Relaxed surfaces of Ti5B8Pt2 (Pmmm)

Miller indices refer to the conventional cell with roughly a = 3.0 Å, b = 3.3 Å, c = 30.3 Å. A slab's termination, or an adsorbate's site, needn't be the most stable one. Unless it was free, the lattice is the bulk crystal's, which may come from another functional.

A (001) slab (16 B, 4 Pt and 10 Ti atoms), relaxed in r2SCAN with the first 14 atoms held:
30
Lattice="3.0379 0 0 0 3.2555 0 0 0 43.0077" pbc="T T F"
Pt 0 0 6.06
Ti 1.519 1.628 7.496
Pt 0 0 8.948
Pt 1.519 1.628 10.73
Ti 0 0 12.138
B 1.519 1.628 12.98
B 0 1.628 13.849
Ti 1.519 0 14.72
B 0 1.628 15.597
B 1.519 1.628 16.467
Ti 0 0 17.338
B 1.519 1.628 18.211
B 0 1.628 19.081
Ti 1.519 0 19.956
B 0 1.628 20.826
B 1.519 1.628 21.695
Ti 0 0 22.568
B 1.519 1.628 23.441
B 0 1.628 24.31
Ti 1.519 0 25.178
B 0 1.628 26.056
B 1.519 1.628 26.924
Ti 0 0 27.802
B 1.519 1.628 28.667
B 0 1.628 29.535
Ti 1.519 0 30.42
B 0 1.628 31.289
B 1.519 1.628 32.146
Ti 0 0 32.972
Pt 1.519 1.628 34.415

A (001) slab with H added as an adsorbate (64 B, 1 H, 16 Pt and 40 Ti atoms), relaxed in r2SCAN with the first 56 atoms held:
121
Lattice="0 6.511 0 -6.0758 -3.2555 0 0 0 43.0077" pbc="T T F"
Pt -3.038 0 6.06
Pt 0 0 6.06
Pt -3.038 3.256 6.06
Pt 0 3.256 6.06
Ti -4.557 -1.628 7.496
Ti -4.557 1.628 7.496
Ti -1.519 1.628 7.496
Ti -1.519 4.883 7.496
Pt -3.038 0 8.948
Pt 0 0 8.948
Pt -3.038 3.256 8.948
Pt 0 3.256 8.948
Pt -4.557 -1.628 10.73
Pt -4.557 1.628 10.73
Pt -1.519 1.628 10.73
Pt -1.519 4.883 10.73
Ti -3.038 0 12.138
Ti 0 0 12.138
Ti -3.038 3.256 12.138
Ti 0 3.256 12.138
B -4.557 -1.628 12.98
B -4.557 1.628 12.98
B -1.519 1.628 12.98
B -1.519 4.883 12.98
B -3.038 -1.628 13.849
B -3.038 1.628 13.849
B 0 1.628 13.849
B 0 4.883 13.849
Ti -4.557 0 14.72
Ti -1.519 0 14.72
Ti -4.557 3.256 14.72
Ti -1.519 3.256 14.72
B -3.038 -1.628 15.597
B -3.038 1.628 15.597
B 0 1.628 15.597
B 0 4.883 15.597
B -4.557 -1.628 16.467
B -4.557 1.628 16.467
B -1.519 1.628 16.467
B -1.519 4.883 16.467
Ti -3.038 0 17.338
Ti 0 0 17.338
Ti -3.038 3.256 17.338
Ti 0 3.256 17.338
B -4.557 -1.628 18.211
B -4.557 1.628 18.211
B -1.519 1.628 18.211
B -1.519 4.883 18.211
B -3.038 -1.628 19.081
B -3.038 1.628 19.081
B 0 1.628 19.081
B 0 4.883 19.081
Ti -4.557 0 19.956
Ti -1.519 0 19.956
Ti -4.557 3.256 19.956
Ti -1.519 3.256 19.956
B -3.038 -1.628 20.825
B -3.038 1.628 20.825
B 0 1.628 20.825
B 0 4.883 20.825
B -4.557 -1.628 21.694
B -4.557 1.628 21.694
B -1.519 1.628 21.694
B -1.519 4.883 21.694
Ti -3.038 0 22.567
Ti 0 0 22.567
Ti -3.038 3.256 22.567
Ti 0 3.255 22.567
B -4.557 -1.628 23.439
B -4.557 1.628 23.44
B -1.519 1.628 23.44
B -1.519 4.883 23.44
B -3.038 -1.628 24.308
B -3.038 1.628 24.309
B 0 1.628 24.308
B 0 4.883 24.309
Ti -4.557 0 25.176
Ti -1.519 0 25.176
Ti -4.557 3.256 25.176
Ti -1.519 3.256 25.176
B -3.038 -1.628 26.054
B -3.038 1.628 26.054
B 0 1.628 26.054
B 0 4.883 26.054
B -4.557 -1.628 26.922
B -4.557 1.628 26.922
B -1.519 1.628 26.923
B -1.519 4.883 26.923
Ti -3.038 0 27.798
Ti 0 0 27.798
Ti -3.038 3.255 27.798
Ti 0 3.256 27.798
B -4.557 -1.628 28.664
B -4.557 1.628 28.665
B -1.519 1.628 28.667
B -1.519 4.883 28.667
B -3.038 -1.628 29.532
B -3.038 1.628 29.535
B 0 1.628 29.532
B 0 4.883 29.535
Ti -4.557 -0.001 30.417
Ti -1.519 0 30.422
Ti -4.557 3.256 30.417
Ti -1.519 3.256 30.422
B -3.037 -1.628 31.281
B -6.075 1.628 31.291
B -3.039 1.628 31.291
B -0.001 1.628 31.281
B -4.557 -1.628 32.143
B -4.557 1.628 32.145
B -1.52 1.628 32.148
B -1.517 4.883 32.148
Ti -6.061 -3.244 32.972
Ti -6.061 -0.011 32.972
Ti -3.052 -0.011 32.972
Ti -3.052 3.267 32.972
Pt -4.557 1.628 34.411
Pt -1.52 1.628 34.403
Pt -1.518 4.883 34.403
Pt -4.557 -1.628 34.5
H -4.557 -1.628 36.096

A (001) slab with H added as an adsorbate (64 B, 1 H, 16 Pt and 40 Ti atoms), relaxed in r2SCAN with the first 64 atoms held:
121
Lattice="0 6.511 0 -6.0758 -3.2555 0 0 0 43.0077" pbc="T T F"
Pt -4.557 -1.628 6.091
Pt -4.557 1.628 6.091
Pt -1.519 1.628 6.091
Pt -1.519 4.883 6.091
Ti -3.038 0 7.535
Ti 0 0 7.535
Ti -3.038 3.256 7.535
Ti 0 3.256 7.535
B -4.557 -1.628 8.36
B -4.557 1.628 8.36
B -1.519 1.628 8.36
B -1.519 4.883 8.36
B -3.038 -1.628 9.216
B -3.038 1.628 9.216
B 0 1.628 9.216
B 0 4.883 9.216
Ti -4.557 0 10.09
Ti -1.519 0 10.09
Ti -4.557 3.256 10.09
Ti -1.519 3.256 10.09
B -3.038 -1.628 10.966
B -3.038 1.628 10.966
B 0 1.628 10.966
B 0 4.883 10.966
B -4.557 -1.628 11.837
B -4.557 1.628 11.837
B -1.519 1.628 11.837
B -1.519 4.883 11.837
Ti -3.038 0 12.707
Ti 0 0 12.707
Ti -3.038 3.256 12.707
Ti 0 3.256 12.707
B -4.557 -1.628 13.581
B -4.557 1.628 13.581
B -1.519 1.628 13.581
B -1.519 4.883 13.581
B -3.038 -1.628 14.451
B -3.038 1.628 14.451
B 0 1.628 14.451
B 0 4.883 14.451
Ti -4.557 0 15.325
Ti -1.519 0 15.325
Ti -4.557 3.256 15.325
Ti -1.519 3.256 15.325
B -3.038 -1.628 16.196
B -3.038 1.628 16.196
B 0 1.628 16.196
B 0 4.883 16.196
B -4.557 -1.628 17.066
B -4.557 1.628 17.066
B -1.519 1.628 17.066
B -1.519 4.883 17.066
Ti -3.038 0 17.939
Ti 0 0 17.939
Ti -3.038 3.256 17.939
Ti 0 3.256 17.939
B -4.557 -1.628 18.812
B -4.557 1.628 18.812
B -1.519 1.628 18.812
B -1.519 4.883 18.812
B -3.038 -1.628 19.681
B -3.038 1.628 19.681
B 0 1.628 19.681
B 0 4.883 19.681
Ti -1.519 0 20.55
Ti -4.557 3.256 20.55
Ti -4.557 0 20.55
Ti -1.519 3.256 20.55
B -3.038 -1.628 21.426
B -3.038 1.628 21.426
B 0 1.628 21.426
B 0 4.883 21.426
B -4.557 -1.628 22.296
B -4.557 1.628 22.296
B -1.519 1.628 22.296
B -1.519 4.883 22.296
Ti -3.037 0 23.171
Ti 0 0 23.17
Ti -3.039 3.256 23.171
Ti 0 3.256 23.17
B -4.557 -1.627 24.039
B -4.557 1.627 24.039
B -1.519 1.628 24.039
B -1.519 4.883 24.039
B -3.038 -1.628 24.91
B -3.038 1.628 24.91
B 0 1.63 24.908
B 0 4.881 24.908
Ti -4.557 0 25.789
Ti -1.52 0 25.788
Ti -4.556 3.256 25.788
Ti -1.519 3.256 25.789
B -3.038 -1.628 26.66
B -3.038 1.628 26.66
B 0 1.633 26.655
B 0 4.878 26.655
B -4.556 -1.628 27.527
B -4.556 1.628 27.527
B -1.52 1.627 27.527
B -1.52 4.884 27.527
Ti 0 0 28.321
Ti -3.053 0 28.363
Ti -3.023 3.256 28.363
Ti 0 3.256 28.375
Pt -4.577 -1.685 29.783
Pt -1.499 1.571 29.783
Pt -4.577 1.685 29.783
Pt -1.499 4.941 29.783
Pt -3.127 0 31.528
Pt -2.949 3.256 31.528
Pt 0 3.256 31.501
Pt 0 0 31.699
Ti -4.542 -1.629 33.014
Ti -4.542 1.629 33.014
Ti -1.534 1.627 33.014
Ti -1.534 4.884 33.014
Pt 0 3.256 34.39
Pt -2.993 0 34.451
Pt 0 0 34.476
Pt -3.083 3.256 34.451
H 0 0 36.057

A (001) slab with H added as an adsorbate (64 B, 1 H, 16 Pt and 40 Ti atoms), relaxed in r2SCAN with the first 56 atoms held:
121
Lattice="0 6.511 0 -6.0758 -3.2555 0 0 0 43.0077" pbc="T T F"
Pt -3.038 0 6.06
Pt 0 0 6.06
Pt -3.038 3.256 6.06
Pt 0 3.256 6.06
Ti -4.557 -1.628 7.496
Ti -4.557 1.628 7.496
Ti -1.519 1.628 7.496
Ti -1.519 4.883 7.496
Pt -3.038 0 8.948
Pt 0 0 8.948
Pt -3.038 3.256 8.948
Pt 0 3.256 8.948
Pt -4.557 -1.628 10.73
Pt -4.557 1.628 10.73
Pt -1.519 1.628 10.73
Pt -1.519 4.883 10.73
Ti -3.038 0 12.138
Ti 0 0 12.138
Ti -3.038 3.256 12.138
Ti 0 3.256 12.138
B -4.557 -1.628 12.98
B -4.557 1.628 12.98
B -1.519 1.628 12.98
B -1.519 4.883 12.98
B -3.038 -1.628 13.849
B -3.038 1.628 13.849
B 0 1.628 13.849
B 0 4.883 13.849
Ti -4.557 0 14.72
Ti -1.519 0 14.72
Ti -4.557 3.256 14.72
Ti -1.519 3.256 14.72
B -3.038 -1.628 15.597
B -3.038 1.628 15.597
B 0 1.628 15.597
B 0 4.883 15.597
B -4.557 -1.628 16.467
B -4.557 1.628 16.467
B -1.519 1.628 16.467
B -1.519 4.883 16.467
Ti -3.038 0 17.338
Ti 0 0 17.338
Ti -3.038 3.256 17.338
Ti 0 3.256 17.338
B -4.557 -1.628 18.211
B -4.557 1.628 18.211
B -1.519 1.628 18.211
B -1.519 4.883 18.211
B -3.038 -1.628 19.081
B -3.038 1.628 19.081
B 0 1.628 19.081
B 0 4.883 19.081
Ti -4.557 0 19.956
Ti -1.519 0 19.956
Ti -4.557 3.256 19.956
Ti -1.519 3.256 19.956
B -3.038 -1.628 20.826
B -3.038 1.628 20.826
B 0 1.628 20.826
B 0 4.883 20.826
B -4.557 -1.628 21.695
B -4.557 1.628 21.695
B -1.519 1.628 21.695
B -1.519 4.883 21.695
Ti -3.038 0 22.568
Ti 0 0 22.568
Ti -3.038 3.256 22.568
Ti 0 3.256 22.568
B -4.557 -1.628 23.441
B -4.557 1.628 23.441
B -1.519 1.628 23.441
B -1.519 4.883 23.441
B -3.038 -1.628 24.31
B -3.038 1.628 24.31
B 0 1.628 24.311
B 0 4.883 24.31
Ti -4.557 0 25.178
Ti -1.519 0 25.178
Ti -4.557 3.255 25.178
Ti -1.519 3.256 25.178
B -3.038 -1.628 26.056
B -3.038 1.628 26.056
B 0 1.628 26.057
B 0 4.883 26.056
B -4.556 -1.628 26.925
B -4.557 1.628 26.925
B -1.519 1.628 26.925
B -1.519 4.883 26.925
Ti -3.038 0 27.802
Ti 0 0 27.802
Ti -3.038 3.256 27.802
Ti 0 3.255 27.802
B -4.557 -1.628 28.668
B -4.557 1.628 28.669
B -1.519 1.628 28.668
B -1.519 4.883 28.669
B -3.039 -1.628 29.538
B -3.037 1.628 29.538
B 0 1.628 29.534
B 0 4.883 29.537
Ti -4.558 0.002 30.424
Ti -1.518 -0.002 30.424
Ti -4.558 3.253 30.424
Ti -1.518 3.258 30.424
B -3.041 -1.628 31.291
B -3.035 1.628 31.291
B 0 1.628 31.287
B 0 4.883 31.29
B -4.554 -1.628 32.144
B -1.522 1.628 32.144
B -4.545 1.628 32.156
B -1.53 4.883 32.156
Ti -3.038 0 32.988
Ti 0 0.007 32.958
Ti 0 3.248 32.958
Ti -3.038 3.256 32.988
Pt -4.57 -1.628 34.411
Pt -1.506 1.628 34.411
Pt -4.664 1.628 34.451
Pt -1.412 4.883 34.451
H 0 4.883 35.612

A (001) slab with OH added as an adsorbate (64 B, 1 H, 1 O, 16 Pt and 40 Ti atoms), relaxed in r2SCAN with the first 56 atoms held:
122
Lattice="0 6.511 0 -6.0758 -3.2555 0 0 0 43.0077" pbc="T T F"
Pt -3.038 0 6.06
Pt 0 0 6.06
Pt -3.038 3.256 6.06
Pt 0 3.256 6.06
Ti -4.557 -1.628 7.496
Ti -4.557 1.628 7.496
Ti -1.519 1.628 7.496
Ti -1.519 4.883 7.496
Pt -3.038 0 8.948
Pt 0 0 8.948
Pt -3.038 3.256 8.948
Pt 0 3.256 8.948
Pt -4.557 -1.628 10.73
Pt -4.557 1.628 10.73
Pt -1.519 1.628 10.73
Pt -1.519 4.883 10.73
Ti -3.038 0 12.138
Ti 0 0 12.138
Ti -3.038 3.256 12.138
Ti 0 3.256 12.138
B -4.557 -1.628 12.98
B -4.557 1.628 12.98
B -1.519 1.628 12.98
B -1.519 4.883 12.98
B -3.038 -1.628 13.849
B -3.038 1.628 13.849
B 0 1.628 13.849
B 0 4.883 13.849
Ti -4.557 0 14.72
Ti -1.519 0 14.72
Ti -4.557 3.256 14.72
Ti -1.519 3.256 14.72
B -3.038 -1.628 15.597
B -3.038 1.628 15.597
B 0 1.628 15.597
B 0 4.883 15.597
B -4.557 -1.628 16.467
B -4.557 1.628 16.467
B -1.519 1.628 16.467
B -1.519 4.883 16.467
Ti -3.038 0 17.338
Ti 0 0 17.338
Ti -3.038 3.256 17.338
Ti 0 3.256 17.338
B -4.557 -1.628 18.211
B -4.557 1.628 18.211
B -1.519 1.628 18.211
B -1.519 4.883 18.211
B -3.038 -1.628 19.081
B -3.038 1.628 19.081
B 0 1.628 19.081
B 0 4.883 19.081
Ti -4.557 0 19.956
Ti -1.519 0 19.956
Ti -4.557 3.256 19.956
Ti -1.519 3.256 19.956
B -3.038 -1.628 20.825
B -3.038 1.628 20.825
B 0 1.628 20.825
B 0 4.883 20.825
B -4.557 -1.628 21.694
B -4.557 1.628 21.694
B -1.519 1.628 21.694
B -1.519 4.883 21.694
Ti -3.038 0 22.566
Ti 0 0 22.566
Ti -3.038 3.256 22.566
Ti 0 3.256 22.566
B -4.557 -1.628 23.439
B -4.557 1.628 23.439
B -1.519 1.628 23.439
B -1.519 4.883 23.439
B -3.038 -1.628 24.309
B -3.038 1.628 24.309
B 0 1.628 24.309
B 0 4.883 24.309
Ti -4.557 0 25.174
Ti -1.519 0 25.177
Ti -4.557 3.256 25.175
Ti -1.519 3.256 25.177
B -3.038 -1.628 26.054
B -3.038 1.628 26.054
B 0 1.628 26.054
B 0 4.883 26.054
B -4.557 -1.627 26.921
B -4.557 1.627 26.921
B -1.519 1.628 26.922
B -1.519 4.883 26.922
Ti -6.074 0 27.798
Ti -3.039 0 27.798
Ti 0 0 27.798
Ti -3.037 3.256 27.799
B -4.556 -1.628 28.663
B -4.556 1.628 28.663
B -1.519 1.628 28.666
B -1.519 4.883 28.666
B -6.071 -1.63 29.532
B -3.042 -1.63 29.532
B -6.071 1.63 29.532
B -3.042 1.63 29.532
Ti -4.556 0 30.423
Ti -1.516 0 30.411
Ti -4.556 3.256 30.421
Ti -1.521 3.256 30.415
B -6.073 -1.635 31.283
B -6.073 1.635 31.283
B -3.039 1.633 31.284
B -3.039 4.878 31.284
B -1.519 1.624 32.126
B -1.519 4.887 32.126
B -4.556 -1.639 32.175
B -4.556 1.639 32.175
Ti -2.98 0 32.928
Ti -0.05 3.256 32.922
Ti -6.048 3.256 32.984
Ti -3.073 3.256 32.986
Pt -4.564 -1.473 34.407
Pt -4.564 1.473 34.407
Pt -1.514 1.654 34.391
Pt -1.514 4.857 34.391
O -4.528 0 36.018
H -5.391 0 36.454

A (001) slab with OH added as an adsorbate (64 B, 1 H, 1 O, 16 Pt and 40 Ti atoms), relaxed in r2SCAN with the first 56 atoms held:
122
Lattice="0 6.511 0 -6.0758 -3.2555 0 0 0 43.0077" pbc="T T F"
Pt -3.038 0 6.06
Pt 0 0 6.06
Pt -3.038 3.256 6.06
Pt 0 3.256 6.06
Ti -4.557 -1.628 7.496
Ti -4.557 1.628 7.496
Ti -1.519 1.628 7.496
Ti -1.519 4.883 7.496
Pt -3.038 0 8.948
Pt 0 0 8.948
Pt -3.038 3.256 8.948
Pt 0 3.256 8.948
Pt -4.557 -1.628 10.73
Pt -4.557 1.628 10.73
Pt -1.519 1.628 10.73
Pt -1.519 4.883 10.73
Ti -3.038 0 12.138
Ti 0 0 12.138
Ti -3.038 3.256 12.138
Ti 0 3.256 12.138
B -4.557 -1.628 12.98
B -4.557 1.628 12.98
B -1.519 1.628 12.98
B -1.519 4.883 12.98
B -3.038 -1.628 13.849
B -3.038 1.628 13.849
B 0 1.628 13.849
B 0 4.883 13.849
Ti -4.557 0 14.72
Ti -1.519 0 14.72
Ti -4.557 3.256 14.72
Ti -1.519 3.256 14.72
B -3.038 -1.628 15.597
B -3.038 1.628 15.597
B 0 1.628 15.597
B 0 4.883 15.597
B -4.557 -1.628 16.467
B -4.557 1.628 16.467
B -1.519 1.628 16.467
B -1.519 4.883 16.467
Ti -3.038 0 17.338
Ti 0 0 17.338
Ti -3.038 3.256 17.338
Ti 0 3.256 17.338
B -4.557 -1.628 18.211
B -4.557 1.628 18.211
B -1.519 1.628 18.211
B -1.519 4.883 18.211
B -3.038 -1.628 19.081
B -3.038 1.628 19.081
B 0 1.628 19.081
B 0 4.883 19.081
Ti -4.557 0 19.956
Ti -1.519 0 19.956
Ti -4.557 3.256 19.956
Ti -1.519 3.256 19.956
B -3.038 -1.628 20.825
B -3.038 1.628 20.825
B 0 1.628 20.825
B 0 4.883 20.825
B -4.557 -1.628 21.694
B -4.557 1.628 21.694
B -1.519 1.628 21.694
B -1.519 4.883 21.694
Ti -3.038 0 22.566
Ti 0 0 22.566
Ti -3.038 3.256 22.566
Ti 0 3.256 22.566
B -4.557 -1.628 23.439
B -4.557 1.628 23.439
B -1.519 1.628 23.439
B -1.519 4.883 23.439
B -3.038 -1.628 24.308
B -3.038 1.628 24.309
B 0 1.628 24.308
B 0 4.883 24.309
Ti -4.557 0 25.175
Ti -1.519 0 25.176
Ti -4.557 3.256 25.175
Ti -1.519 3.256 25.176
B -3.038 -1.628 26.054
B -3.038 1.628 26.055
B 0 1.628 26.054
B 0 4.883 26.055
B -4.557 -1.628 26.92
B -4.557 1.628 26.922
B -1.518 1.628 26.922
B -1.52 4.883 26.923
Ti -3.039 0 27.798
Ti 0 0 27.798
Ti -3.039 3.255 27.798
Ti 0 3.256 27.798
B -4.557 -1.628 28.663
B -4.557 1.628 28.665
B -1.519 1.628 28.666
B -1.52 4.883 28.667
B -6.073 -1.628 29.531
B -3.041 -1.628 29.532
B -6.075 1.628 29.534
B -3.04 1.628 29.533
Ti -4.557 -0.003 30.42
Ti -1.519 0.001 30.417
Ti -4.557 3.258 30.42
Ti -1.519 3.255 30.417
B -6.073 -1.628 31.281
B -3.041 -1.628 31.282
B -3.037 1.628 31.289
B -0.002 4.883 31.29
B -1.516 1.628 32.136
B -1.523 4.883 32.14
B -4.556 -1.628 32.167
B -4.557 1.628 32.154
Ti -6.071 -3.242 32.962
Ti -6.071 -0.014 32.962
Ti -3.043 -0.012 32.963
Ti -3.043 3.267 32.963
Pt -4.554 1.628 34.402
Pt -1.556 1.628 34.394
Pt -1.471 4.883 34.392
Pt -4.578 -1.628 34.453
O -4.512 -1.628 36.393
H -5.396 -1.628 36.78
